Relaxed structures from a DFT study of the reaction Al(C2H5)3* → Al(C2H5)2* + C2H5* on Al-terminated θ-CuAl2(001) precovered with 1.1 acac per nm²

They can include metastable forms and reference structures, such as a clean host or a free molecule. Learned potentials proposed many of the starting structures, and made any amorphous part.

A slab (Al80C10Cu30H14O4), relaxed in rev-vdW-DF2 with the first 60 atoms held:
138
Lattice="13.5152 0 0 0 13.5152 0 0 0 25" pbc="T T F"
Al 2.275 0.068 6
Al 5.474 0.428 6
Al 13.447 2.275 6
Al 3.131 2.635 6
Al 7.681 2.771 6
Al 10.88 3.131 6
Al 5.338 4.978 6
Al 8.537 5.338 6
Al 13.087 5.474 6
Al 2.771 5.834 6
Al 10.744 7.681 6
Al 0.428 8.041 6
Al 4.978 8.177 6
Al 8.177 8.537 6
Al 2.635 10.384 6
Al 5.834 10.744 6
Al 10.384 10.88 6
Al 0.068 11.24 6
Al 8.041 13.087 6
Al 11.24 13.447 6
Cu 0 0 7.218
Cu 9.461 1.352 7.218
Cu 5.406 2.703 7.218
Cu 1.352 4.055 7.218
Cu 10.812 5.406 7.218
Cu 6.758 6.758 7.218
Cu 2.703 8.109 7.218
Cu 12.164 9.461 7.218
Cu 8.109 10.812 7.218
Cu 4.055 12.164 7.218
Al 3.987 0.924 8.435
Al 7.186 1.284 8.435
Al 11.736 1.419 8.435
Al 1.419 1.779 8.435
Al 9.393 3.627 8.435
Al 12.591 3.987 8.435
Al 3.627 4.122 8.435
Al 6.826 4.482 8.435
Al 1.284 6.33 8.435
Al 4.482 6.69 8.435
Al 9.033 6.826 8.435
Al 12.232 7.186 8.435
Al 6.69 9.033 8.435
Al 9.889 9.393 8.435
Al 0.924 9.529 8.435
Al 4.122 9.889 8.435
Al 12.096 11.736 8.435
Al 1.779 12.096 8.435
Al 6.33 12.232 8.435
Al 9.529 12.591 8.435
Cu 0 0 9.653
Cu 9.461 1.352 9.653
Cu 5.406 2.703 9.653
Cu 1.352 4.055 9.653
Cu 10.812 5.406 9.653
Cu 6.758 6.758 9.653
Cu 2.703 8.109 9.653
Cu 12.164 9.461 9.653
Cu 8.109 10.812 9.653
Cu 4.055 12.164 9.653
Al 2.275 0.096 10.782
Al 5.467 0.422 10.836
Al 3.114 2.626 10.823
Al 7.69 2.764 10.831
Al 10.915 3.14 10.784
Al 5.305 5.004 10.809
Al 8.54 5.308 10.764
Al 2.767 5.843 10.775
Al 10.658 7.698 10.776
Al 0.449 7.994 10.816
Al 2.652 10.383 10.837
Al 5.828 10.693 10.773
Al 10.413 10.944 10.761
Al 0.101 11.253 10.811
Al 8.014 13.078 10.818
Al 13.464 2.312 10.901
Al 13.095 5.439 10.878
Al 4.986 8.149 10.92
Al 8.117 8.534 10.906
Al 11.256 13.488 10.853
Cu 9.429 1.335 12.131
Cu 5.407 2.687 12.135
Cu 1.372 4.07 12.078
Cu 10.848 5.447 12.134
Cu 6.753 6.732 12.086
Cu 12.191 9.444 12.143
Cu 8.117 10.773 12.115
Cu 4.042 12.189 12.103
Cu 13.507 0.086 12.165
Cu 2.734 8.113 12.2
Al 12.411 7.165 12.949
Al 3.801 0.973 13.036
Al 3.704 4.263 13.009
Al 6.934 4.423 13.036
Al 9.911 9.34 12.992
Al 4.307 9.933 13.046
Al 7.128 1.142 13.085
Al 11.704 1.631 13.054
Al 9.466 3.618 13.123
Al 0.995 9.7 13.053
Al 12.094 11.757 13.1
Al 6.31 12.143 13.119
Al 1.782 12.201 13.136
Al 9.595 12.538 13.064
Al 8.934 6.564 13.201
Al 1.694 6.175 13.325
Al 1.329 1.885 13.375
Al 12.667 4.071 13.409
Al 4.573 6.772 13.394
Al 6.748 8.973 13.428
O 0.112 6.58 14.239
O 9.305 8.077 14.234
O 0.824 2.593 14.968
C 13.194 5.286 14.99
O 5.329 7.327 14.953
C 7.999 8.475 14.989
H 11.226 6.141 15.424
H 8.799 10.465 15.424
C 1.381 3.558 15.711
C 0.901 4.835 15.712
C 6.292 6.763 15.703
C 7.565 7.248 15.711
H 3.356 2.745 15.879
H 5.459 4.794 15.865
C 12.1 5.723 15.951
C 8.411 9.576 15.951
H 1.352 5.544 16.421
H 8.279 6.792 16.411
C 2.558 3.134 16.537
H 11.756 4.849 16.527
C 5.861 5.586 16.523
H 7.533 9.894 16.535
H 12.474 6.482 16.663
H 9.185 9.222 16.656
H 2.958 3.962 17.135
H 6.689 5.173 17.113
H 2.269 2.307 17.204
H 5.042 5.88 17.2
